Relaxed surfaces of Hf3N6Y2Cs (P-3m1)

Miller indices refer to the conventional cell with roughly a = 3.4 Å, c = 17.5 Å. A slab's termination, or an adsorbate's site, needn't be the most stable one. Unless it was free, the lattice is the bulk crystal's, which may come from another functional.

A (0001) slab (2 Cs, 6 Hf, 12 N and 4 Y atoms), relaxed in r2SCAN with the first 14 atoms held:
24
Lattice="3.3269 0 0 0 5.7623 0 0 0 34.3571" pbc="T T F"
N 0 0 13.032
N 1.663 2.881 13.032
Y 0 1.921 14.437
Y 1.663 4.802 14.437
N 1.663 0.96 15.941
N 0 3.842 15.941
Hf 0 0 17.179
Hf 1.663 2.881 17.179
N 0 1.921 18.416
N 1.663 4.802 18.416
Y 1.663 0.96 19.92
Y 0 3.842 19.92
N 0 0 21.325
N 1.663 2.881 21.325
Cs 0 0.091 8.388
N 0 1.899 10.723
N 1.663 4.824 10.68
Hf 1.663 0.974 11.627
Hf 0 3.827 11.553
Hf 0 1.907 22.73
Hf 1.663 4.816 22.804
N 1.663 0.983 23.634
N 0 3.819 23.677
Cs 1.663 2.79 25.969

A (0001) slab (1 Cs, 3 Hf, 6 N and 2 Y atoms), relaxed in r2SCAN with the first 5 atoms held:
12
Lattice="3.3269 0 0 -1.6634 2.8812 0 0 0 31.8591" pbc="T T F"
N 1.663 0.96 13.443
Hf 0 0 14.681
N 0 1.921 15.918
Y 1.663 0.96 17.422
N 0 0 18.827
N 0 1.921 8.275
Hf 1.663 0.96 8.948
N 0 0 10.596
Y 0 1.921 11.759
Hf 0 1.921 20.19
N 1.663 0.96 21.201
Cs 0 0 23.426
